Relaxed crystal structures

MgBe5N4 (R3m), relaxed in r2SCAN:
{"group": "R3m", "cell": {"a": 2.901, "c": 29.724}, "sites": [["Mg", "3a", 0, 0, 0.6182], ["Be", "3a", 0, 0, 0.3497], ["Be", "3a", 0, 0, 0.0617], ["Be", "3a", 0, 0, 0.7796], ["Be", "3a", 0, 0, 0.1759], ["Be", "3a", 0, 0, 0.8894], ["N", "3a", 0, 0, 0.0038], ["N", "3a", 0, 0, 0.4139], ["N", "3a", 0, 0, 0.8324], ["N", "3a", 0, 0, 0.2416]]}

Mg3Al4N6 (P-3m1), relaxed in r2SCAN:
{"group": "P-3m1", "cell": {"a": 3.215, "c": 15.845}, "sites": [["Mg", "1a", 0, 0, 0], ["Mg", "2d", "1/3", "2/3", 0.56], ["Al", "2d", "1/3", "2/3", 0.8601], ["Al", "2d", "1/3", "2/3", 0.2989], ["N", "2d", "1/3", "2/3", 0.0885], ["N", "2d", "1/3", "2/3", 0.7461], ["N", "2d", "1/3", "2/3", 0.4117]]}
